Relaxed crystal structures

CoVTe2 (P-3m1), relaxed in r2SCAN:
{"group": "P-3m1", "cell": {"a": 4.111, "c": 5.674}, "sites": [["Co", "1a", 0, 0, 0], ["V", "1b", 0, 0, 0.5], ["Te", "2d", "1/3", "2/3", 0.2402]]}

VNi2Bi (P4/nmm), relaxed in r2SCAN:
{"group": "P4/nmm", "origin": 1, "cell": {"a": 3.539, "c": 10.689}, "sites": [["V", "2c", 0, 0.5, -0.0064], ["Ni", "4f", 0, 0, 0.1697], ["Bi", "2c", 0, 0.5, 0.3575]]}

Ni2VPb (P4/nmm), relaxed in r2SCAN:
{"group": "P4/nmm", "origin": 1, "cell": {"a": 3.542, "c": 10.512}, "sites": [["V", "2c", 0, 0.5, -0.0061], ["Ni", "4f", 0, 0, 0.1701], ["Pb", "2c", 0, 0.5, 0.366]]}

Ni2VPb (Cmcm), relaxed in r2SCAN:
{"group": "Cmcm", "cell": {"a": 3.534, "b": 21.187, "c": 3.562}, "sites": [["V", "4c", 0, 0.2527, 0.25], ["Ni", "4c", 0, 0.6654, 0.25], ["Ni", "4c", 0, 0.8339, 0.25], ["Pb", "4c", 0, 0.0694, 0.25]]}

VNi2Bi (Cmcm), relaxed in r2SCAN:
{"group": "Cmcm", "cell": {"a": 3.538, "b": 21.946, "c": 3.543}, "sites": [["V", "4c", 0, 0.253, 0.25], ["Ni", "4c", 0, 0.6674, 0.25], ["Ni", "4c", 0, 0.8325, 0.25], ["Bi", "4c", 0, 0.0761, 0.25]]}

Ni2VSb (Cmcm), relaxed in r2SCAN:
{"group": "Cmcm", "cell": {"a": 3.534, "b": 20.604, "c": 3.536}, "sites": [["V", "4c", 0, 0.253, 0.25], ["Ni", "4c", 0, 0.6605, 0.25], ["Ni", "4c", 0, 0.8388, 0.25], ["Sb", "4c", 0, 0.0715, 0.25]]}

Ni2VSn (Cmcm), relaxed in r2SCAN:
{"group": "Cmcm", "cell": {"a": 3.504, "b": 20.05, "c": 3.555}, "sites": [["V", "4c", 0, 0.2525, 0.25], ["Ni", "4c", 0, 0.6589, 0.25], ["Ni", "4c", 0, 0.8394, 0.25], ["Sn", "4c", 0, 0.0645, 0.25]]}

Ni2VPb (Pmmn), relaxed in r2SCAN:
{"group": "Pmmn", "origin": 2, "cell": {"a": 3.413, "b": 3.531, "c": 11.254}, "sites": [["Ni", "2a", 0.25, 0.25, 0.1641], ["Ni", "2b", 0.25, 0.75, 0.0009], ["V", "2a", 0.25, 0.25, 0.8426], ["Pb", "2b", 0.25, 0.75, 0.6349]]}

Ni2VPb (Cmmm), relaxed in r2SCAN:
{"group": "Cmmm", "cell": {"a": 3.588, "b": 21.079, "c": 3.503}, "sites": [["V", "2a", 0, 0, 0], ["V", "2c", 0.5, 0, 0.5], ["Ni", "4i", 0, 0.4158, 0], ["Ni", "4j", 0, 0.0849, 0.5], ["Pb", "4i", 0, 0.1821, 0]]}

Ni2VPb (Pmmn), relaxed in r2SCAN:
{"group": "Pmmn", "origin": 2, "cell": {"a": 3.487, "b": 3.579, "c": 21.26}, "sites": [["Ni", "2a", 0.25, 0.25, 0], ["V", "2b", 0.25, 0.75, 0.0857], ["V", "2b", 0.25, 0.75, 0.9109], ["Ni", "2a", 0.25, 0.25, 0.1718], ["Ni", "2a", 0.25, 0.25, 0.8283], ["Pb", "2b", 0.25, 0.75, 0.2689], ["Pb", "2a", 0.25, 0.25, 0.4068], ["Ni", "2b", 0.25, 0.75, 0.5001]]}

Ni2VPb (Cmcm), relaxed in r2SCAN:
{"group": "Cmcm", "cell": {"a": 3.551, "b": 41.385, "c": 3.539}, "sites": [["Ni", "4c", 0, 0.021, 0.25], ["Ni", "4c", 0, 0.479, 0.25], ["V", "4c", 0, 0.936, 0.25], ["V", "4c", 0, 0.5652, 0.25], ["Ni", "4c", 0, 0.1075, 0.25], ["Ni", "4c", 0, 0.3925, 0.25], ["Pb", "4c", 0, 0.8424, 0.25], ["Pb", "4c", 0, 0.7213, 0.25]]}

Ni2VPb (Pmm2), relaxed in r2SCAN:
{"group": "Pmm2", "cell": {"a": 3.541, "b": 3.548, "c": 31.298}, "sites": [["Pb", "1a", 0, 0, 0.047], ["Ni", "1b", 0, 0.5, 0.1127], ["Ni", "1c", 0.5, 0, 0.112], ["V", "1a", 0, 0, 0.1712], ["V", "1d", 0.5, 0.5, 0.1676], ["Ni", "1b", 0, 0.5, 0.2265], ["Ni", "1c", 0.5, 0, 0.2265], ["Pb", "1d", 0.5, 0.5, 0.2924], ["Pb", "1a", 0, 0, 0.3771], ["Pb", "1d", 0.5, 0.5, 0.4526], ["Pb", "1a", 0, 0, 0.5371], ["Ni", "1b", 0, 0.5, 0.6034], ["Ni", "1c", 0.5, 0, 0.6034], ["V", "1a", 0, 0, 0.661], ["V", "1d", 0.5, 0.5, 0.6592], ["Ni", "1b", 0, 0.5, 0.7179], ["Ni", "1c", 0.5, 0, 0.7179], ["Ni", "1a", 0, 0, 0.7734], ["Ni", "1d", 0.5, 0.5, 0.7734], ["V", "1b", 0, 0.5, 0.8303], ["V", "1c", 0.5, 0, 0.832], ["Ni", "1a", 0, 0, 0.8876], ["Ni", "1d", 0.5, 0.5, 0.8882], ["Pb", "1b", 0, 0.5, 0.9536]]}

Ni2VSn (I4/mmm), relaxed in r2SCAN:
{"group": "I4/mmm", "cell": {"a": 3.533, "c": 20.541}, "sites": [["Ni", "8g", 0, 0.5, 0.162], ["V", "4e", 0, 0, 0.2476], ["Sn", "4e", 0, 0, 0.4294]]}

Ni2VPb (I4/mmm), relaxed in r2SCAN:
{"group": "I4/mmm", "cell": {"a": 3.547, "c": 21.523}, "sites": [["Ni", "8g", 0, 0.5, 0.167], ["V", "4e", 0, 0, 0.2477], ["Pb", "4e", 0, 0, 0.4268]]}

VNi2Bi (I4/mmm), relaxed in r2SCAN:
{"group": "I4/mmm", "cell": {"a": 3.537, "c": 22.534}, "sites": [["Ni", "8g", 0, 0.5, 0.1696], ["V", "4e", 0, 0, 0.2473], ["Bi", "4e", 0, 0, 0.4195]]}

VCo2Bi (I4/mmm), relaxed in r2SCAN:
{"group": "I4/mmm", "cell": {"a": 3.484, "c": 23.967}, "sites": [["Co", "8g", 0, 0.5, 0.1703], ["V", "4e", 0, 0, 0.2476], ["Bi", "4e", 0, 0, 0.4186]]}
